Relaxed structures: monolayer ZrSe3 on Rh(100)

The learned potential PET-MAD placed the sheet on the contact. DFT then relaxed the sheet and the contact's outer planes.

The sheet on a slab of the contact (Rh70Se30Zr10), relaxed in r2SCAN+rVV10:
110
Lattice="0 5.4483 0 -18.8053 0 0 0 0 29.9375" pbc="T T F"
Rh -16.119 0 7.026
Rh -13.432 0 7.026
Rh -10.746 0 7.026
Rh -8.059 0 7.026
Rh -5.373 0 7.026
Rh -2.687 0 7.026
Rh 0 0 7.026
Rh -16.119 2.724 7.026
Rh -13.432 2.724 7.026
Rh -10.746 2.724 7.026
Rh -8.059 2.724 7.026
Rh -5.373 2.724 7.026
Rh -2.687 2.724 7.026
Rh 0 2.724 7.026
Rh -17.462 1.362 8.819
Rh -14.776 1.362 8.819
Rh -12.089 1.362 8.819
Rh -9.403 1.362 8.819
Rh -6.716 1.362 8.819
Rh -4.03 1.362 8.819
Rh -1.343 1.362 8.819
Rh -17.462 4.086 8.819
Rh -14.776 4.086 8.819
Rh -12.089 4.086 8.819
Rh -9.403 4.086 8.819
Rh -6.716 4.086 8.819
Rh -4.03 4.086 8.819
Rh -1.343 4.086 8.819
Rh -16.119 0 10.717
Rh -13.432 0 10.717
Rh -10.746 0 10.717
Rh -8.059 0 10.717
Rh -5.373 0 10.717
Rh -2.687 0 10.717
Rh 0 0 10.717
Rh -16.119 2.724 10.717
Rh -13.432 2.724 10.717
Rh -10.746 2.724 10.717
Rh -8.059 2.724 10.717
Rh -5.373 2.724 10.717
Rh -2.687 2.724 10.717
Rh 0 2.724 10.717
Rh -17.462 1.362 12.602
Rh -14.776 1.362 12.602
Rh -12.089 1.362 12.602
Rh -9.403 1.362 12.602
Rh -6.716 1.362 12.602
Rh -4.03 1.362 12.602
Rh -1.343 1.362 12.602
Rh -17.462 4.086 12.602
Rh -14.776 4.086 12.602
Rh -12.089 4.086 12.602
Rh -9.403 4.086 12.602
Rh -6.716 4.086 12.602
Rh -4.03 4.086 12.602
Rh -1.343 4.086 12.602
Rh -18.76 0.01 14.435
Rh -16.119 0.011 14.409
Rh -13.478 0.01 14.435
Rh -8.047 0.013 14.423
Rh -5.385 0.013 14.423
Rh -18.76 2.715 14.435
Rh -16.119 2.711 14.409
Rh -13.478 2.715 14.435
Rh -8.047 2.71 14.423
Rh -5.385 2.711 14.423
Rh -10.726 0.004 14.464
Rh -2.707 0.004 14.463
Rh -10.726 2.721 14.464
Rh -2.707 2.721 14.463
Se -12.252 2.765 16.569
Se -1.19 2.765 16.567
Se -12.251 5.404 16.568
Se -1.19 5.404 16.567
Se -16.125 2.744 16.779
Se -8.543 2.747 16.779
Se -4.902 2.747 16.782
Se -16.124 5.424 16.779
Se -8.543 5.422 16.779
Se -4.902 5.422 16.781
Zr -18.09 1.36 18.091
Zr -14.159 1.36 18.091
Zr -10.46 1.36 18.153
Zr -2.984 1.36 18.153
Zr -6.723 1.36 18.298
Se -18.074 4.083 19.144
Se -14.176 4.083 19.145
Se -10.469 4.083 19.215
Se -2.975 4.083 19.214
Se -6.723 4.084 19.309
Se -16.125 1.359 20.053
Se -12.357 1.359 20.146
Se -1.088 1.359 20.146
Se -8.643 1.359 20.235
Se -4.801 1.359 20.234
Zr -16.125 4.083 21.07
Zr -12.361 4.083 21.166
Zr -8.615 4.083 21.238
Zr -4.83 4.083 21.237
Zr -1.084 4.083 21.165
Se -17.973 2.901 22.727
Se -14.278 2.901 22.727
Se -17.973 5.262 22.729
Se -14.278 5.262 22.73
Se -10.516 2.901 22.827
Se -2.929 2.901 22.826
Se -10.517 5.262 22.829
Se -2.929 5.263 22.828
Se -6.722 2.903 22.856
Se -6.722 5.26 22.859

The sheet on a slab of the contact (Rh84Se30Zr10), relaxed in r2SCAN+rVV10:
124
Lattice="0 5.4483 0 -18.8053 0 0 0 0 31.8215" pbc="T T F"
Rh -17.462 1.362 7.038
Rh -14.776 1.362 7.038
Rh -12.089 1.362 7.038
Rh -9.403 1.362 7.038
Rh -6.716 1.362 7.038
Rh -4.03 1.362 7.038
Rh -1.343 1.362 7.038
Rh -17.462 4.086 7.038
Rh -14.776 4.086 7.038
Rh -12.089 4.086 7.038
Rh -9.403 4.086 7.038
Rh -6.716 4.086 7.038
Rh -4.03 4.086 7.038
Rh -1.343 4.086 7.038
Rh -16.119 0 8.83
Rh -13.432 0 8.83
Rh -10.746 0 8.83
Rh -8.059 0 8.83
Rh -5.373 0 8.83
Rh -2.687 0 8.83
Rh 0 0 8.83
Rh -16.119 2.724 8.83
Rh -13.432 2.724 8.83
Rh -10.746 2.724 8.83
Rh -8.059 2.724 8.83
Rh -5.373 2.724 8.83
Rh -2.687 2.724 8.83
Rh 0 2.724 8.83
Rh -17.462 1.362 10.711
Rh -14.776 1.362 10.711
Rh -12.089 1.362 10.711
Rh -9.403 1.362 10.711
Rh -6.716 1.362 10.711
Rh -4.03 1.362 10.711
Rh -1.343 1.362 10.711
Rh -17.462 4.086 10.711
Rh -14.776 4.086 10.711
Rh -12.089 4.086 10.711
Rh -9.403 4.086 10.711
Rh -6.716 4.086 10.711
Rh -4.03 4.086 10.711
Rh -1.343 4.086 10.711
Rh -16.119 0 12.61
Rh -13.432 0 12.61
Rh -10.746 0 12.61
Rh -8.059 0 12.61
Rh -5.373 0 12.61
Rh -2.687 0 12.61
Rh 0 0 12.61
Rh -16.119 2.724 12.61
Rh -13.432 2.724 12.61
Rh -10.746 2.724 12.61
Rh -8.059 2.724 12.61
Rh -5.373 2.724 12.61
Rh -2.687 2.724 12.61
Rh 0 2.724 12.61
Rh -17.462 1.362 14.477
Rh -14.776 1.362 14.477
Rh -12.089 1.362 14.477
Rh -9.403 1.362 14.477
Rh -6.716 1.362 14.477
Rh -4.03 1.362 14.477
Rh -1.343 1.362 14.477
Rh -17.462 4.086 14.477
Rh -14.776 4.086 14.477
Rh -12.089 4.086 14.477
Rh -9.403 4.086 14.477
Rh -6.716 4.086 14.477
Rh -4.03 4.086 14.477
Rh -1.343 4.086 14.477
Rh -16.103 0.008 16.349
Rh -13.424 0.013 16.302
Rh -10.754 0.014 16.302
Rh -8.076 0.008 16.348
Rh -5.332 0.01 16.316
Rh -2.686 0.014 16.288
Rh -0.041 0.01 16.316
Rh -16.103 2.721 16.348
Rh -13.424 2.709 16.302
Rh -10.754 2.709 16.302
Rh -8.076 2.72 16.347
Rh -5.332 2.713 16.317
Rh -2.687 2.71 16.288
Rh -0.042 2.712 16.316
Se -6.558 2.765 18.45
Se -6.558 5.402 18.449
Se -17.63 2.765 18.452
Se -17.629 5.402 18.451
Se -13.916 2.747 18.658
Se -10.275 2.747 18.66
Se -2.691 2.744 18.657
Se -13.915 5.42 18.657
Se -10.274 5.42 18.659
Se -2.691 5.423 18.657
Zr -15.834 1.359 20.027
Zr -8.354 1.359 20.026
Zr -4.656 1.359 19.972
Zr -0.727 1.359 19.973
Zr -12.096 1.358 20.175
Se -4.64 4.082 21.024
Se -0.745 4.082 21.025
Se -15.843 4.082 21.092
Se -8.347 4.082 21.091
Se -12.096 4.082 21.186
Se -2.692 1.357 21.935
Se -17.728 1.357 22.025
Se -6.461 1.357 22.025
Se -14.016 1.357 22.111
Se -10.174 1.357 22.11
Zr -17.733 4.081 23.044
Zr -6.457 4.081 23.044
Zr -2.692 4.081 22.952
Zr -13.988 4.081 23.115
Zr -10.202 4.081 23.114
Se -4.541 2.899 24.607
Se -0.844 2.899 24.608
Se -4.541 5.261 24.609
Se -0.844 5.261 24.609
Se -15.888 2.899 24.704
Se -12.095 2.902 24.733
Se -8.302 2.899 24.703
Se -15.888 5.261 24.707
Se -12.095 5.259 24.734
Se -8.303 5.261 24.706
